Relaxed structures: Ni(001) on MoN(10−10) (δ-MoN structure)

The metal film is strained to fit the substrate, and the learned potential PET-MAD placed it. DFT then relaxed the substrate's upper half and the film's two nearest planes, with the rest of the film rigid.

The substrate's slab alone (64 Mo and 64 N atoms), relaxed in r2SCAN+rVV10:
128
Lattice="0 5.6299 0 -22.8937 0 0 0 0 26.5932" pbc="T T F"
N -18.595 4.196 5.5
N -12.871 4.196 5.5
N -7.148 4.196 5.5
N -1.424 4.196 5.5
N -18.592 1.383 5.604
N -12.868 1.383 5.604
N -7.145 1.383 5.604
N -1.422 1.383 5.604
N -21.458 4.186 5.59
N -15.734 4.186 5.59
N -10.011 4.186 5.59
N -4.287 4.186 5.59
Mo -19.983 2.825 6.243
Mo -14.259 2.825 6.243
Mo -8.536 2.825 6.243
Mo -2.812 2.825 6.243
Mo -19.986 5.578 6.24
Mo -17.199 5.572 6.238
Mo -14.262 5.578 6.24
Mo -11.475 5.572 6.238
Mo -8.539 5.578 6.24
Mo -5.752 5.572 6.238
Mo -2.816 5.578 6.24
Mo -0.028 5.572 6.238
Mo -17.209 2.823 6.262
Mo -11.485 2.823 6.262
Mo -5.762 2.823 6.262
Mo -0.038 2.823 6.262
N -21.458 1.391 6.772
N -15.735 1.391 6.772
N -10.011 1.391 6.772
N -4.288 1.391 6.772
N -20.019 4.162 7.829
N -17.174 4.248 7.83
N -14.296 4.162 7.829
N -11.451 4.248 7.83
N -8.572 4.162 7.829
N -5.728 4.248 7.83
N -2.849 4.162 7.829
N -0.004 4.248 7.83
Mo -21.406 0.009 8.526
Mo -15.682 0.009 8.526
Mo -9.959 0.009 8.526
Mo -4.236 0.009 8.526
Mo -21.504 2.783 8.55
Mo -15.781 2.783 8.55
Mo -10.057 2.783 8.55
Mo -4.334 2.783 8.55
Mo -18.663 0.021 8.553
Mo -12.94 0.021 8.553
Mo -7.216 0.021 8.553
Mo -1.493 0.021 8.553
Mo -18.546 2.792 8.59
Mo -12.822 2.792 8.59
Mo -7.099 2.792 8.59
Mo -1.375 2.792 8.59
N -17.17 1.276 9.42
N -11.447 1.276 9.42
N -5.723 1.276 9.42
N 0 1.276 9.42
N -20.032 1.454 9.421
N -14.309 1.454 9.421
N -8.585 1.454 9.421
N -2.862 1.454 9.421
N -21.455 4.231 10.233
N -15.732 4.231 10.233
N -10.008 4.231 10.233
N -4.285 4.231 10.233
N -18.599 4.235 10.267
N -12.875 4.235 10.267
N -7.152 4.235 10.267
N -1.428 4.235 10.267
Mo -22.876 2.802 11.07
Mo -20.04 2.833 11.13
Mo -17.152 2.802 11.07
Mo -14.317 2.833 11.13
Mo -11.429 2.802 11.07
Mo -8.593 2.833 11.13
Mo -5.705 2.802 11.07
Mo -2.87 2.833 11.13
Mo -22.884 5.572 11.134
Mo -17.161 5.572 11.134
Mo -11.437 5.572 11.134
Mo -5.714 5.572 11.134
Mo -20.035 5.602 11.152
Mo -14.311 5.602 11.152
Mo -8.588 5.602 11.152
Mo -2.865 5.602 11.152
N -21.469 1.404 11.844
N -18.59 1.406 11.838
N -15.746 1.404 11.844
N -12.867 1.406 11.838
N -10.022 1.404 11.844
N -7.143 1.406 11.838
N -4.299 1.404 11.844
N -1.42 1.406 11.838
N -20.029 4.235 12.91
N -14.305 4.235 12.91
N -8.582 4.235 12.91
N -2.858 4.235 12.91
Mo -21.507 0.042 13.436
Mo -18.554 0.046 13.434
Mo -15.783 0.042 13.436
Mo -12.831 0.046 13.434
Mo -10.06 0.042 13.436
Mo -7.107 0.046 13.434
Mo -4.336 0.042 13.436
Mo -1.384 0.046 13.434
Mo -21.5 2.795 13.42
Mo -18.559 2.791 13.409
Mo -15.777 2.795 13.42
Mo -12.836 2.791 13.409
Mo -10.053 2.795 13.42
Mo -7.112 2.791 13.409
Mo -4.33 2.795 13.42
Mo -1.389 2.791 13.409
N -20.027 1.447 14.081
N -14.304 1.447 14.081
N -8.581 1.447 14.081
N -2.857 1.447 14.081
N -17.17 4.228 14.06
N -11.446 4.228 14.06
N -5.723 4.228 14.06
N 0.001 4.228 14.06
N -17.169 1.418 14.177
N -11.445 1.418 14.177
N -5.722 1.418 14.177
N 0.002 1.418 14.177

The strained film alone (84 Ni atoms), relaxed in r2SCAN+rVV10:
84
Lattice="0 5.6299 0 -22.8937 0 0 0 0 26.5932" pbc="T T F"
Ni -7.463 0.098 16.491
Ni -16.185 0.366 16.491
Ni -2.013 0.634 16.491
Ni -10.734 0.902 16.491
Ni -19.455 1.171 16.491
Ni -5.283 1.439 16.491
Ni -14.005 1.707 16.491
Ni -22.726 1.975 16.491
Ni -8.553 2.243 16.491
Ni -17.275 2.511 16.491
Ni -3.103 2.779 16.491
Ni -11.824 3.047 16.491
Ni -20.546 3.315 16.491
Ni -6.373 3.583 16.491
Ni -15.095 3.851 16.491
Ni -0.922 4.119 16.491
Ni -9.644 4.388 16.491
Ni -18.365 4.656 16.491
Ni -4.193 4.924 16.491
Ni -12.914 5.192 16.491
Ni -21.636 5.46 16.491
Ni -0.377 0.232 18.146
Ni -9.099 0.5 18.146
Ni -17.82 0.768 18.146
Ni -3.648 1.036 18.146
Ni -12.369 1.304 18.146
Ni -21.091 1.572 18.146
Ni -6.918 1.84 18.146
Ni -15.64 2.108 18.146
Ni -1.467 2.377 18.146
Ni -10.189 2.645 18.146
Ni -18.91 2.913 18.146
Ni -4.738 3.181 18.146
Ni -13.459 3.449 18.146
Ni -22.181 3.717 18.146
Ni -8.008 3.985 18.146
Ni -16.73 4.253 18.146
Ni -2.558 4.521 18.146
Ni -11.279 4.789 18.146
Ni -20 5.057 18.146
Ni -5.828 5.325 18.146
Ni -14.55 5.594 18.146
Ni -7.465 0.097 19.895
Ni -16.186 0.365 19.895
Ni -2.014 0.633 19.895
Ni -10.735 0.901 19.895
Ni -19.456 1.169 19.895
Ni -5.284 1.437 19.895
Ni -14.006 1.705 19.895
Ni -22.727 1.973 19.895
Ni -8.555 2.241 19.895
Ni -17.276 2.509 19.895
Ni -3.104 2.777 19.895
Ni -11.825 3.046 19.895
Ni -20.547 3.314 19.895
Ni -6.374 3.582 19.895
Ni -15.096 3.85 19.895
Ni -0.924 4.118 19.895
Ni -9.645 4.386 19.895
Ni -18.366 4.654 19.895
Ni -4.194 4.922 19.895
Ni -12.915 5.19 19.895
Ni -21.637 5.458 19.895
Ni -0.378 0.231 21.628
Ni -9.1 0.499 21.628
Ni -17.821 0.767 21.628
Ni -3.649 1.035 21.628
Ni -12.37 1.303 21.628
Ni -21.092 1.571 21.628
Ni -6.919 1.839 21.628
Ni -15.641 2.107 21.628
Ni -1.469 2.375 21.628
Ni -10.19 2.643 21.628
Ni -18.911 2.912 21.628
Ni -4.739 3.18 21.628
Ni -13.46 3.448 21.628
Ni -22.182 3.716 21.628
Ni -8.01 3.984 21.628
Ni -16.731 4.252 21.628
Ni -2.559 4.52 21.628
Ni -11.28 4.788 21.628
Ni -20.002 5.056 21.628
Ni -5.829 5.324 21.628
Ni -14.551 5.592 21.628
